Relaxed structures from a DFT study of Sc on C's site in SiC (P63mc)

They can include metastable forms and reference structures, such as a clean host or a free molecule. Learned potentials proposed many of the starting structures, and made any amorphous part.

A periodic cell (C47ScSi48, charge +1), relaxed in HSE06:
96
Lattice="0 0 10.0772 9.2335 5.3309 0 0 10.6619 0" pbc="T T T"
Si 3.057 5.347 0.011
Si 7.663 13.324 0.011
C 7.465 8.12 1.725
C 1.476 2.68 1.897
C 4.619 2.707 1.878
C 3.044 5.342 1.897
C 6.122 5.348 1.883
C 9.18 5.364 1.895
C 1.496 7.958 1.879
C 4.551 8.017 1.873
C 3.023 10.683 1.915
C 6.097 10.694 1.873
C 9.194 10.668 1.882
C 7.659 13.338 1.896
Si 8.918 7.28 2.242
Si 3.121 1.839 2.456
Si 7.641 4.447 2.537
Si 1.5 4.471 2.537
Si 4.587 4.474 2.527
Si 3.047 7.11 2.529
Si 6.072 7.122 2.501
Si 1.496 9.689 2.455
Si 4.582 9.783 2.522
Si 7.631 9.824 2.5
Si 6.129 12.449 2.528
Si 9.182 12.433 2.527
Sc 1.121 1.116 3.741
C 3.066 1.805 4.441
C 4.589 4.444 4.416
C 1.558 4.565 4.426
C 3.091 7.146 4.417
C 6.198 7.099 4.383
C 7.719 9.726 4.383
C 1.5 9.754 4.439
C 4.614 9.765 4.409
C 6.122 12.395 4.415
C 9.208 12.447 4.417
C 7.589 15.011 4.426
Si 7.926 7.853 4.897
Si 6.121 5.332 5.034
Si 4.651 7.992 5.026
Si 6.169 10.62 5.026
Si 9.207 10.678 5.034
Si 4.611 2.672 5.057
Si 3.092 5.385 5.051
Si 1.522 7.982 5.058
Si 3.115 10.633 5.092
Si 7.647 13.274 5.051
Si 1.585 2.904 5.216
Si 9.038 15.818 5.22
C 4.611 2.666 6.94
C 3.074 5.337 6.937
C 6.14 5.332 6.924
C 1.527 7.987 6.941
C 4.609 7.992 6.906
C 7.737 7.963 6.864
C 3.064 10.66 6.95
C 6.147 10.657 6.905
C 9.216 10.661 6.924
C 7.679 13.313 6.937
C 1.562 2.701 7.038
C 9.205 15.94 7.041
Si 6.162 8.873 7.481
Si 1.521 0.89 7.574
Si 3.1 3.577 7.606
Si 6.15 3.556 7.56
Si 1.527 6.21 7.56
Si 4.608 6.227 7.559
Si 7.671 6.22 7.567
Si 3.07 8.874 7.562
Si 9.214 8.891 7.566
Si 4.614 11.55 7.561
Si 7.677 11.541 7.559
Si 9.217 14.171 7.609
C 6.095 8.913 9.365
C 1.511 0.897 9.467
C 3.069 3.574 9.487
C 6.142 3.566 9.452
C 1.515 6.213 9.451
C 4.593 6.232 9.454
C 7.659 6.234 9.453
C 3.043 8.893 9.458
C 9.197 8.897 9.452
C 4.586 11.565 9.457
C 7.665 11.553 9.453
C 9.206 14.201 9.488
Si 7.606 8.039 9.966
Si 1.511 2.68 10.067
Si 4.607 2.684 10.067
Si 6.126 5.341 10.074
Si 9.199 5.335 10.066
Si 1.511 7.982 10.067
Si 4.587 8.01 10.055
Si 3.045 10.672 10.074
Si 6.121 10.668 10.055
Si 9.203 10.669 10.073

A periodic cell (C47ScSi48, charge -1), relaxed in HSE06:
96
Lattice="0 0 10.0772 9.2335 5.3309 0 0 10.6619 0" pbc="T T T"
Si 0.014 0.06 0.009
Si 0.009 5.337 0.005
Si 6.163 5.335 0.004
Si 1.544 8 0.024
Si 4.614 8.012 0.003
Si 7.754 7.979 0.008
Si 3.088 10.666 0.005
Si 6.161 10.665 0.024
Si 7.707 13.318 0.003
Si 0.162 1.871 1.742
C 1.729 2.775 1.785
C 0.009 5.325 1.896
C 6.174 5.342 1.92
C 3.103 5.356 1.887
C 1.545 7.998 1.912
C 4.58 8.031 1.889
C 7.667 8.018 1.918
C 0.005 10.628 1.919
C 3.078 10.672 1.895
C 6.161 10.667 1.911
C 4.65 13.336 1.887
C 7.706 13.28 1.889
Si 4.618 4.443 2.533
Si 1.567 4.463 2.524
Si 0.018 7.096 2.537
Si 3.074 7.112 2.54
Si 6.067 7.15 2.5
Si 4.616 9.796 2.536
Si 6.157 12.434 2.54
Si 3.109 12.453 2.524
Si 7.688 15.009 2.5
Si 1.552 9.771 2.561
Si 7.699 9.786 2.561
Sc 8.222 6.527 3.701
C 3.05 1.766 4.401
C 1.517 4.423 4.401
C 4.608 4.437 4.419
C 0.005 7.12 4.424
C 3.093 7.078 4.431
C 6.142 7.123 4.429
C 4.631 9.772 4.424
C 6.138 12.467 4.431
C 7.702 15.086 4.43
C 1.615 9.69 4.451
C 7.661 9.88 4.451
Si 1.282 2.518 4.877
Si 4.577 2.66 5.034
Si 0.015 5.345 5.038
Si 3.054 5.3 5.034
Si 3.098 10.667 5.038
Si 6.131 5.316 5.071
Si 1.565 7.952 5.062
Si 4.622 7.999 5.059
Si 6.132 10.707 5.062
Si 7.699 13.331 5.059
Si 7.635 8.193 5.248
Si 0.14 10.513 5.245
C 1.489 2.636 6.873
C 4.611 2.662 6.918
C 0.003 5.339 6.924
C 3.072 5.327 6.918
C 6.154 5.33 6.937
C 3.087 10.66 6.924
C 1.539 7.982 6.95
C 4.609 7.996 6.95
C 6.143 10.669 6.95
C 7.691 13.32 6.95
C 7.65 8.038 7.072
C 0.014 10.602 7.07
Si 3.053 3.539 7.499
Si 0.01 3.567 7.567
Si 1.542 6.21 7.571
Si 4.609 6.216 7.568
Si 7.695 6.219 7.573
Si 0.004 8.842 7.63
Si 3.07 8.887 7.57
Si 6.12 8.909 7.63
Si 7.693 11.542 7.57
Si 1.556 11.552 7.567
Si 4.611 11.557 7.571
Si 6.149 14.21 7.568
C 0.027 3.597 9.434
C 3.118 3.577 9.384
C 7.674 6.207 9.448
C 1.59 11.551 9.435
C 1.55 6.225 9.468
C 4.625 6.231 9.466
C 0.009 8.873 9.502
C 3.076 8.89 9.463
C 6.149 8.899 9.502
C 7.699 11.546 9.463
C 4.628 11.557 9.468
C 6.169 14.217 9.466
Si 1.582 2.691 10.002
Si 4.62 2.675 10.07
Si 3.087 5.329 10.07

A periodic cell (C47ScSi48, charge -2, net moment 1 μB), relaxed in HSE06:
96
Lattice="0 0 10.0772 9.2335 5.3309 0 0 10.6619 0" pbc="T T T"
Si 0.013 0.066 0.019
Si 0.008 5.337 0.008
Si 6.17 5.339 0.011
Si 1.543 7.997 0.026
Si 4.612 8.011 0.002
Si 7.758 7.975 0.019
Si 3.087 10.666 0.008
Si 6.158 10.665 0.026
Si 7.705 13.316 0.002
Si 0.155 1.867 1.768
C 1.729 2.774 1.788
C 0.005 5.324 1.898
C 6.187 5.349 1.926
C 3.105 5.35 1.887
C 1.547 7.987 1.911
C 4.57 8.026 1.881
C 7.647 8.042 1.921
C 0.017 10.598 1.922
C 3.075 10.669 1.897
C 6.152 10.674 1.91
C 4.647 13.34 1.887
C 7.697 13.273 1.881
Si 4.627 4.448 2.536
Si 1.566 4.459 2.526
Si 0.013 7.096 2.536
Si 3.073 7.106 2.537
Si 6.066 7.173 2.508
Si 4.614 9.791 2.536
Si 6.152 12.436 2.538
Si 3.106 12.454 2.526
Si 7.708 14.997 2.508
Si 1.548 9.757 2.568
Si 7.684 9.789 2.568
Sc 8.238 6.536 3.701
C 3.052 1.77 4.402
C 1.521 4.424 4.402
C 4.621 4.445 4.421
C 0.005 7.112 4.426
C 3.093 7.078 4.429
C 6.133 7.137 4.424
C 4.624 9.777 4.425
C 6.137 12.468 4.43
C 7.71 15.071 4.424
C 1.613 9.686 4.455
C 7.656 9.881 4.456
Si 1.271 2.512 4.875
Si 4.581 2.667 5.031
Si 0.014 5.34 5.036
Si 3.061 5.3 5.031
Si 3.093 10.67 5.035
Si 6.163 5.335 5.067
Si 1.564 7.949 5.059
Si 4.624 7.998 5.052
Si 6.128 10.707 5.059
Si 7.7 13.333 5.052
Si 7.651 8.171 5.237
Si 0.129 10.536 5.235
C 1.486 2.635 6.876
C 4.611 2.664 6.918
C 0.003 5.338 6.924
C 3.074 5.326 6.918
C 6.157 5.332 6.937
C 1.54 7.978 6.949
C 4.607 7.999 6.947
C 3.085 10.661 6.924
C 6.14 10.671 6.949
C 7.693 13.318 6.947
C 7.647 8.048 7.071
C 0.021 10.595 7.069
Si 3.051 3.538 7.499
Si 0.006 3.567 7.569
Si 6.152 3.552 7.564
Si 1.543 6.209 7.569
Si 4.614 6.217 7.564
Si 7.701 6.223 7.556
Si 0.006 8.841 7.63
Si 3.068 8.887 7.567
Si 6.12 8.912 7.631
Si 1.554 11.548 7.569
Si 7.693 11.541 7.568
Si 4.61 11.558 7.569
C 0.026 3.599 9.436
C 3.114 3.574 9.385
C 7.677 6.209 9.443
C 1.591 11.55 9.437
C 1.552 6.223 9.467
C 4.627 6.228 9.465
C 0.009 8.871 9.502
C 3.074 8.892 9.461
C 6.147 8.899 9.502
C 7.699 11.543 9.461
C 4.626 11.559 9.467
C 6.169 14.22 9.465
Si 1.573 2.685 10.013
Si 4.619 2.677 10.072
Si 3.089 5.327 10.072

A periodic cell (C47ScSi48, net moment 1 μB), relaxed in HSE06:
96
Lattice="0 0 10.0772 9.2335 5.3309 0 0 10.6619 0" pbc="T T T"
Si 0.009 5.332 0.003
Si 6.173 5.34 0.002
Si 1.545 7.99 0.018
Si 3.083 10.669 0.003
Si 6.153 10.67 0.019
C 1.743 2.782 1.723
C 0.014 5.332 1.888
C 3.114 5.355 1.878
C 6.192 5.352 1.917
C 1.548 7.996 1.904
C 4.583 8.034 1.876
C 7.724 8.013 1.892
C 0.034 10.678 1.893
C 3.086 10.675 1.889
C 6.164 10.669 1.904
C 4.661 13.349 1.878
C 7.711 13.285 1.876
Si 0.271 1.934 2.206
Si 1.574 4.481 2.505
Si 4.635 4.454 2.532
Si 0.02 7.096 2.534
Si 3.077 7.112 2.535
Si 6.08 7.171 2.482
Si 1.562 9.772 2.548
Si 4.618 9.799 2.534
Si 7.706 9.79 2.549
Si 6.162 12.436 2.535
Si 3.134 12.452 2.504
Si 7.713 15.013 2.484
Sc 8.124 6.462 3.758
C 3.011 1.768 4.383
C 1.499 4.39 4.384
C 4.611 4.441 4.418
C 0.002 7.105 4.423
C 3.08 7.067 4.423
C 6.126 7.144 4.429
C 1.607 9.683 4.44
C 4.615 9.777 4.423
C 7.649 9.878 4.44
C 6.12 12.462 4.422
C 7.71 15.058 4.429
Si 1.251 2.501 4.878
Si 4.561 2.664 5.024
Si 0.004 5.332 5.035
Si 3.048 5.286 5.025
Si 3.082 10.665 5.035
Si 6.139 5.32 5.089
Si 1.558 7.944 5.055
Si 4.6 7.998 5.053
Si 6.12 10.705 5.055
Si 7.687 13.31 5.053
Si 7.646 8.195 5.239
Si 0.145 10.521 5.236
C 1.474 2.628 6.864
C 4.604 2.66 6.905
C -0.001 5.327 6.927
C 3.068 5.323 6.907
C 6.154 5.329 6.95
C 1.534 7.975 6.942
C 4.598 7.998 6.943
C 3.074 10.663 6.927
C 6.134 10.668 6.943
C 7.687 13.31 6.944
C 7.644 8.044 7.065
C 0.015 10.594 7.063
Si 3.051 3.538 7.479
Si 0 3.558 7.57
Si 1.539 6.205 7.561
Si 4.606 6.216 7.559
Si 7.699 6.222 7.557
Si 0 8.831 7.614
Si 3.061 8.886 7.562
Si 6.11 8.91 7.615
Si 1.543 11.548 7.569
Si 7.688 11.533 7.563
Si 4.604 11.558 7.561
Si 6.146 14.207 7.559
C 3.122 3.579 9.367
C 1.557 0.9 9.455
C 0.019 3.564 9.455
C 1.549 6.218 9.458
C 4.629 6.231 9.459
C 7.706 6.225 9.464
C 0.005 8.862 9.493
C 3.067 8.895 9.455
C 6.137 8.9 9.493
C 7.697 11.535 9.455
C 4.621 11.559 9.458
C 6.173 14.22 9.458
Si 1.607 2.705 9.97
Si 4.627 2.677 10.059
Si 3.093 5.334 10.06
Si 4.6 8.011 10.071
Si 7.701 8.008 10.071
Si 0.014 10.662 10.073
Si 7.7 13.306 10.071

A periodic cell (C47ScSi48, charge -3), relaxed in HSE06:
96
Lattice="0 0 10.0772 9.2335 5.3309 0 0 10.6619 0" pbc="T T T"
Si 0.023 0.073 0.023
Si 0.018 5.339 0.009
Si 6.188 5.347 0.009
Si 1.552 8 0.027
Si 4.618 8.014 0
Si 7.771 7.977 0.023
Si 3.097 10.67 0.009
Si 6.167 10.668 0.027
Si 7.712 13.317 0
Si 0.162 1.868 1.795
C 1.74 2.778 1.784
C 0.013 5.326 1.899
C 3.117 5.35 1.884
C 6.204 5.356 1.926
C 1.557 7.985 1.91
C 4.572 8.026 1.874
C 7.644 8.058 1.922
C 0.032 10.584 1.922
C 3.083 10.671 1.898
C 6.157 10.68 1.91
C 4.655 13.347 1.884
C 7.701 13.27 1.874
Si 3.113 1.796 2.525
Si 1.576 4.459 2.525
Si 4.642 4.455 2.537
Si 0.018 7.101 2.536
Si 3.082 7.106 2.532
Si 6.073 7.191 2.514
Si 4.622 9.79 2.535
Si 6.158 12.439 2.532
Si 7.73 14.989 2.514
Si 1.553 9.754 2.573
Si 7.686 9.792 2.574
Sc 8.225 6.525 3.687
C 3.057 1.778 4.4
C 1.533 4.422 4.4
C 4.64 4.454 4.42
C 0.016 7.109 4.425
C 3.1 7.082 4.423
C 6.13 7.156 4.418
C 4.628 9.785 4.425
C 6.146 12.469 4.424
C 7.728 15.055 4.418
C 1.616 9.69 4.459
C 7.663 9.878 4.459
Si 1.267 2.508 4.87
Si 4.593 2.674 5.025
Si 0.024 5.336 5.034
Si 3.076 5.304 5.026
Si 4.629 8.003 5.048
Si 3.096 10.676 5.034
Si 7.708 13.332 5.049
Si 6.203 5.356 5.066
Si 1.571 7.952 5.058
Si 6.136 10.708 5.058
Si 7.67 8.149 5.237
Si 0.122 10.561 5.236
C 1.49 2.635 6.876
C 4.618 2.669 6.913
C 0.012 5.338 6.923
C 3.084 5.327 6.914
C 6.167 5.335 6.934
C 1.55 7.975 6.947
C 4.614 8.005 6.947
C 3.091 10.666 6.923
C 6.144 10.679 6.948
C 7.703 13.317 6.948
C 7.651 8.063 7.075
C 0.038 10.588 7.074
Si 3.06 3.541 7.495
Si 7.715 6.229 7.528
Si 0.009 3.572 7.568
Si 6.161 3.561 7.556
Si 1.552 6.21 7.563
Si 4.629 6.217 7.556
Si 0.02 8.838 7.631
Si 3.074 8.895 7.564
Si 6.126 8.921 7.631
Si 1.562 11.546 7.568
Si 7.703 11.538 7.565
Si 4.617 11.563 7.563
C 0.038 3.602 9.437
C 3.123 3.577 9.383
C 7.693 6.216 9.433
C 1.602 11.556 9.438
C 1.563 6.226 9.464
C 4.64 6.233 9.46
C 0.018 8.874 9.503
C 3.081 8.897 9.458
C 6.156 8.902 9.503
C 7.709 11.543 9.458
C 4.637 11.564 9.464
C 6.181 14.226 9.46
Si 1.582 2.688 10.015
Si 4.631 2.682 10.069
Si 3.101 5.331 10.069

A periodic cell (C47ScSi48, charge -1), relaxed in HSE06:
96
Lattice="0 0 10.0772 9.2335 5.3309 0 0 10.6619 0" pbc="T T T"
Si 0.016 0.017 0.012
Si 0.01 5.334 0.009
Si 6.176 5.343 0.016
Si 1.547 7.991 0.023
Si 4.604 8.012 0
Si 7.717 8.002 0.011
Si 3.086 10.669 0.008
Si 6.155 10.672 0.023
Si 7.702 13.309 -0.001
C 1.754 2.789 1.752
C 0.01 5.327 1.895
C 3.113 5.354 1.883
C 6.197 5.354 1.931
C 1.55 7.992 1.906
C 4.575 8.031 1.878
C 7.68 8.032 1.906
C 0.025 10.631 1.906
C 3.08 10.672 1.894
C 6.158 10.674 1.906
C 4.655 13.346 1.883
C 7.704 13.274 1.878
Si 0.222 1.905 2.018
Si 1.574 4.472 2.517
Si 4.633 4.452 2.534
Si 0.019 7.097 2.535
Si 3.076 7.109 2.533
Si 6.073 7.182 2.497
Si 4.617 9.796 2.535
Si 6.156 12.436 2.534
Si 3.121 12.454 2.517
Si 7.719 14.997 2.497
Si 1.553 9.762 2.558
Si 7.691 9.791 2.558
Sc 8.165 6.493 3.735
C 3.024 1.769 4.393
C 1.506 4.4 4.393
C 4.616 4.442 4.42
C 0.004 7.108 4.425
C 3.088 7.069 4.424
C 6.133 7.143 4.432
C 1.615 9.68 4.446
C 4.619 9.778 4.425
C 7.652 9.886 4.446
C 6.127 12.467 4.424
C 7.714 15.068 4.432
Si 1.254 2.502 4.878
Si 4.568 2.666 5.028
Si 0.01 5.336 5.036
Si 3.054 5.29 5.028
Si 3.088 10.668 5.036
Si 6.149 5.327 5.083
Si 1.563 7.943 5.055
Si 4.611 7.998 5.052
Si 6.122 10.709 5.055
Si 7.693 13.322 5.052
Si 7.653 8.193 5.227
Si 0.149 10.527 5.225
C 1.479 2.631 6.872
C 4.608 2.662 6.912
C 0.001 5.33 6.928
C 3.07 5.325 6.912
C 1.537 7.977 6.944
C 4.604 7.998 6.944
C 3.077 10.663 6.928
C 6.138 10.67 6.944
C 7.69 13.315 6.945
C 6.157 5.332 6.95
C 7.648 8.043 7.06
C 0.018 10.599 7.059
Si 3.052 3.539 7.488
Si 0.003 3.561 7.575
Si 1.541 6.208 7.566
Si 4.61 6.217 7.564
Si 7.702 6.224 7.567
Si 0.003 8.838 7.619
Si 3.065 8.887 7.565
Si 6.116 8.911 7.62
Si 1.547 11.549 7.575
Si 7.691 11.538 7.565
Si 4.608 11.558 7.566
Si 6.15 14.211 7.564
C 3.124 3.58 9.372
C 0.023 3.575 9.457
C 1.552 6.219 9.462
C 4.633 6.231 9.465
C 7.702 6.223 9.469
C 0.009 8.863 9.494
C 3.07 8.896 9.457
C 6.141 8.904 9.495
C 7.7 11.538 9.457
C 1.569 11.559 9.457
C 4.623 11.562 9.462
C 6.174 14.224 9.464
Si 1.6 2.701 9.996
Si 4.626 2.679 10.068
Si 3.094 5.332 10.068

A periodic cell (C47ScSi48, charge +3), relaxed in HSE06:
96
Lattice="0 0 10.0772 9.2335 5.3309 0 0 10.6619 0" pbc="T T T"
Si 0.013 5.336 0
Si 1.552 7.992 0.017
Si 3.089 10.671 -0.001
Si 6.159 10.675 0.016
C 1.748 2.787 1.741
C 0.018 0.032 1.887
C 0.018 5.325 1.892
C 3.118 5.365 1.882
C 6.189 5.35 1.927
C 1.542 8.008 1.906
C 4.573 8.045 1.876
C 7.73 7.997 1.886
C 3.081 10.681 1.891
C 6.168 10.658 1.906
C 4.666 13.345 1.882
C 7.714 13.264 1.876
Si 0.284 1.945 2.198
Si 6.059 7.175 2.413
Si 7.702 14.986 2.413
Si 4.625 4.447 2.528
Si 1.585 4.496 2.498
Si 0.027 7.09 2.53
Si 3.07 7.122 2.526
Si 1.555 9.784 2.528
Si 4.614 9.806 2.529
Si 7.711 9.783 2.528
Si 6.162 12.424 2.526
Si 3.146 12.453 2.498
Sc 8.05 6.421 3.644
C 3.048 1.771 4.387
C 1.52 4.422 4.387
C 4.606 4.436 4.416
C 3.079 7.099 4.417
C 6.149 7.127 4.442
C 1.561 9.766 4.433
C 4.612 9.775 4.421
C 7.699 9.796 4.433
C 6.146 12.442 4.416
C 9.232 12.435 4.422
C 7.706 15.086 4.442
Si 1.458 2.621 4.956
Si 4.592 2.659 5.041
Si 3.061 5.314 5.041
Si 0.018 5.335 5.054
Si 6.094 5.295 5.108
Si 1.543 7.957 5.063
Si 4.576 8.015 5.07
Si 3.089 10.675 5.053
Si 6.122 10.686 5.063
Si 7.69 13.282 5.07
Si 7.484 8.204 5.293
Si 0.072 10.376 5.294
C 1.498 2.642 6.875
C 0.002 5.329 6.932
C 3.072 5.334 6.913
C 1.533 7.991 6.941
C 4.607 7.998 6.947
C 3.077 10.665 6.931
C 6.148 10.659 6.941
C 4.616 13.32 6.913
C 7.691 13.318 6.947
C 6.148 5.326 6.957
C 7.664 8.013 7.059
C -0.001 10.625 7.06
Si 3.079 3.554 7.502
Si 0.015 3.569 7.577
Si 1.542 6.213 7.57
Si 4.602 6.22 7.575
Si 7.676 6.208 7.605
Si 0 8.827 7.63
Si 3.066 8.89 7.569
Si 6.107 8.913 7.629
Si 7.693 11.537 7.569
Si 1.559 11.555 7.577
Si 4.613 11.556 7.57
Si 6.148 14.202 7.575
C 3.128 3.583 9.381
C 1.557 0.905 9.457
C 0.023 3.561 9.457
C 1.552 6.223 9.462
C 4.632 6.234 9.466
C 7.701 6.223 9.478
C 0.01 8.87 9.496
C 3.072 8.898 9.456
C 6.148 8.9 9.495
C 7.703 11.538 9.456
C 4.626 11.559 9.462
C 6.176 14.221 9.466
Si 1.615 2.709 9.971
Si 4.633 2.676 10.063
Si 3.095 5.34 10.063
Si 6.165 5.336 10.075
Si 4.601 8.014 10.063
Si 7.703 8.007 10.054
Si 0.013 10.664 10.054
Si 7.702 13.304 10.063

A periodic cell (C47ScSi48, charge +5), relaxed in DD-RSH-CAM:
96
Lattice="0 0 10.0772 9.2335 5.3309 0 0 10.6619 0" pbc="T T T"
Si 0.01 5.348 0.014
Si 3.091 5.351 0.009
Si 1.554 7.985 0.018
Si 3.097 10.662 0.014
Si 6.153 10.681 0.018
Si 4.641 13.329 0.009
Si 0.139 1.858 1.673
C 1.651 2.73 1.825
C 0.008 5.324 1.902
C 3.09 5.344 1.901
C 6.171 5.34 1.925
C 9.228 5.354 1.877
C 1.528 8.007 1.906
C 4.557 8.038 1.876
C 7.713 7.98 1.878
C 6.16 10.646 1.906
C 3.076 10.672 1.902
C 4.634 13.331 1.901
C 7.7 13.255 1.877
Si 6.02 7.151 2.413
Si 7.663 14.965 2.413
Si 4.602 4.434 2.539
Si 1.549 4.473 2.521
Si 0.018 7.091 2.537
Si 3.052 7.11 2.532
Si 1.563 9.773 2.527
Si 4.61 9.798 2.537
Si 7.707 9.795 2.527
Si 3.109 12.433 2.521
Si 6.143 12.415 2.532
Sc 8.061 6.43 3.585
C 3.049 1.772 4.412
C 1.52 4.421 4.412
C 4.615 4.441 4.424
C 0.01 7.114 4.426
C 3.092 7.099 4.419
C 6.194 7.136 4.426
C 1.585 9.762 4.428
C 4.626 9.78 4.426
C 7.707 9.819 4.428
C 6.152 12.453 4.419
C 7.737 15.123 4.426
Si 1.585 2.692 5.101
Si 4.609 2.669 5.06
Si 3.078 5.323 5.059
Si 6.104 5.301 5.111
Si 0.02 5.352 5.069
Si 1.557 7.953 5.069
Si 4.583 8.023 5.069
Si 3.106 10.669 5.069
Si 6.126 10.7 5.069
Si 7.7 13.285 5.068
Si 7.528 8.237 5.282
Si 0.125 10.395 5.283
C 0.008 5.335 6.945
C 3.08 5.338 6.931
C 1.544 7.993 6.942
C 4.618 7.999 6.941
C 3.086 10.666 6.945
C 6.155 10.667 6.942
C 4.624 13.326 6.931
C 7.697 13.327 6.941
C 1.529 2.66 6.952
C 6.157 5.332 6.957
C 7.686 8.017 7.047
C 0.013 10.644 7.047
Si 3.112 3.573 7.544
Si 0.021 3.582 7.59
Si 1.55 6.218 7.58
Si 4.608 6.227 7.579
Si 7.68 6.211 7.584
Si 0.007 8.823 7.61
Si 3.073 8.89 7.573
Si 6.107 8.921 7.609
Si 7.696 11.543 7.573
Si 1.574 11.553 7.59
Si 4.621 11.559 7.58
Si 6.158 14.204 7.579
C 3.144 3.592 9.425
C 1.553 0.905 9.479
C 0.022 3.558 9.479
C 1.55 6.218 9.47
C 4.628 6.234 9.471
C 7.696 6.22 9.464
C 0.006 8.847 9.482
C 3.067 8.897 9.459
C 6.127 8.909 9.482
C 7.699 11.534 9.459
C 4.621 11.56 9.47
C 6.174 14.218 9.471
Si 1.639 2.723 9.959
Si 7.66 8.021 9.981
Si 0.004 10.619 9.981
Si 6.153 5.329 10.071
Si 4.588 8.011 10.063
Si 7.692 13.295 10.063

A periodic cell (C47ScSi48, charge +4, net moment 1 μB), relaxed in DD-RSH-CAM:
96
Lattice="0 0 10.0772 9.2335 5.3309 0 0 10.6619 0" pbc="T T T"
Si 0.009 5.348 0.012
Si 3.09 5.348 0.008
Si 1.554 7.985 0.017
Si 3.096 10.662 0.012
Si 6.154 10.68 0.016
Si 4.637 13.329 0.008
Si 0.133 1.856 1.73
C 1.649 2.73 1.824
C 0.003 0.021 1.89
C 0.01 5.331 1.898
C 3.09 5.343 1.899
C 6.173 5.341 1.925
C 1.535 8.006 1.902
C 4.57 8.032 1.88
C 7.714 7.99 1.89
C 3.082 10.671 1.899
C 6.161 10.653 1.902
C 4.632 13.332 1.9
C 7.701 13.267 1.879
Si 6.039 7.148 2.443
Si 7.668 14.98 2.442
Si 4.606 4.436 2.538
Si 1.547 4.475 2.523
Si 0.019 7.098 2.536
Si 3.059 7.108 2.535
Si 1.573 9.769 2.533
Si 4.616 9.795 2.536
Si 7.707 9.807 2.533
Si 3.109 12.43 2.524
Si 6.145 12.422 2.535
Sc 8.081 6.436 3.673
C 3.036 1.769 4.413
C 1.513 4.416 4.413
C 4.609 4.439 4.424
C 0.011 7.119 4.426
C 3.094 7.084 4.422
C 6.178 7.14 4.43
C 1.614 9.717 4.426
C 4.63 9.779 4.426
C 7.684 9.87 4.426
C 6.14 12.462 4.422
C 7.728 15.101 4.429
Si 1.521 2.66 5.08
Si 4.596 2.668 5.056
Si 3.071 5.315 5.056
Si 6.1 5.298 5.109
Si 0.014 5.359 5.061
Si 1.568 7.945 5.064
Si 4.591 8.015 5.066
Si 3.107 10.661 5.061
Si 6.125 10.712 5.064
Si 7.695 13.293 5.066
Si 7.576 8.255 5.238
Si 0.155 10.416 5.24
C 1.523 2.657 6.946
C 0.006 5.336 6.942
C 3.078 5.334 6.931
C 1.544 7.989 6.942
C 4.615 7.997 6.942
C 3.085 10.664 6.942
C 6.151 10.669 6.942
C 4.619 13.326 6.931
C 7.694 13.325 6.942
C 6.156 5.331 6.957
C 7.683 8.023 7.028
C 0.016 10.637 7.029
Si 3.1 3.567 7.54
Si 0.015 3.579 7.585
Si 1.547 6.217 7.578
Si 4.607 6.225 7.578
Si 7.688 6.215 7.57
Si 0.006 8.831 7.601
Si 3.073 8.887 7.571
Si 6.114 8.916 7.599
Si 7.694 11.544 7.571
Si 1.568 11.55 7.583
Si 4.619 11.558 7.577
Si 6.156 14.204 7.578
C 3.136 3.588 9.424
C 1.554 0.902 9.473
C 0.019 3.56 9.474
C 1.55 6.218 9.468
C 4.628 6.232 9.472
C 7.699 6.222 9.46
C 0.006 8.851 9.48
C 3.069 8.895 9.459
C 6.13 8.907 9.479
C 7.699 11.537 9.459
C 4.621 11.56 9.468
C 6.172 14.219 9.472
Si 1.627 2.717 9.963
Si 7.665 8.021 9.992
Si 0.006 10.624 9.993
Si 6.155 5.331 10.076
Si 4.592 8.009 10.068
Si 7.693 13.299 10.068

A periodic cell (C47ScSi48, charge +3, net moment 2 μB), relaxed in DD-RSH-CAM:
96
Lattice="0 0 10.0772 9.2335 5.3309 0 0 10.6619 0" pbc="T T T"
Si 0.012 5.341 0.003
Si 1.553 7.99 0.013
Si 3.092 10.667 0.003
Si 6.157 10.677 0.013
C 1.71 2.765 1.774
C 0.017 0.021 1.893
C 0.015 5.33 1.893
C 6.182 5.346 1.926
C 3.105 5.354 1.89
C 1.542 8.004 1.901
C 4.577 8.038 1.878
C 7.722 8 1.893
C 3.084 10.676 1.893
C 6.164 10.66 1.9
C 4.65 13.339 1.89
C 7.711 13.273 1.878
Si 0.209 1.898 2.028
Si 6.055 7.16 2.441
Si 7.689 14.992 2.441
Si 4.617 4.443 2.533
Si 1.567 4.487 2.512
Si 0.024 7.096 2.532
Si 3.068 7.114 2.531
Si 1.57 9.771 2.532
Si 4.618 9.801 2.532
Si 7.708 9.802 2.532
Si 3.13 12.442 2.512
Si 6.156 12.428 2.531
Sc 8.058 6.429 3.706
C 3.038 1.767 4.4
C 1.511 4.414 4.4
C 4.602 4.434 4.419
C 0.005 7.113 4.423
C 3.086 7.081 4.42
C 6.147 7.134 4.44
C 1.609 9.713 4.427
C 4.623 9.776 4.423
C 7.677 9.864 4.427
C 6.136 12.457 4.42
C 7.712 15.083 4.44
Si 1.463 2.622 5.011
Si 4.588 2.663 5.046
Si 3.062 5.308 5.046
Si 0.013 5.349 5.054
Si 6.089 5.292 5.113
Si 1.562 7.943 5.061
Si 4.582 8.011 5.067
Si 3.1 10.664 5.054
Si 6.121 10.708 5.061
Si 7.69 13.29 5.067
Si 7.536 8.247 5.242
Si 0.137 10.398 5.242
C 1.508 2.648 6.908
C 0.003 5.332 6.934
C 3.073 5.332 6.921
C 1.538 7.987 6.941
C 4.609 7.997 6.945
C 3.08 10.663 6.934
C 6.147 10.665 6.941
C 4.615 13.323 6.921
C 7.691 13.32 6.945
C 6.15 5.328 6.96
C 7.673 8.02 7.031
C 0.01 10.631 7.03
Si 3.085 3.558 7.519
Si 0.012 3.573 7.578
Si 1.543 6.213 7.572
Si 4.603 6.221 7.576
Si 7.685 6.214 7.58
Si 0.002 8.834 7.61
Si 3.069 8.887 7.569
Si 6.114 8.912 7.61
Si 7.693 11.54 7.569
Si 1.561 11.551 7.578
Si 4.614 11.556 7.572
Si 6.151 14.202 7.576
C 3.127 3.582 9.401
C 1.556 0.902 9.462
C 0.02 3.562 9.462
C 1.551 6.221 9.463
C 4.63 6.232 9.469
C 7.702 6.224 9.465
C 0.009 8.866 9.485
C 3.073 8.896 9.457
C 6.144 8.902 9.486
C 7.702 11.54 9.457
C 4.624 11.56 9.463
C 6.173 14.22 9.469
Si 1.614 2.709 9.972
Si 7.691 8.011 10.035
Si 0.011 10.651 10.035
Si 3.092 5.342 10.073
Si 6.163 5.335 10.076
Si 4.601 8.011 10.066
Si 4.633 13.334 10.073
Si 7.699 13.306 10.066
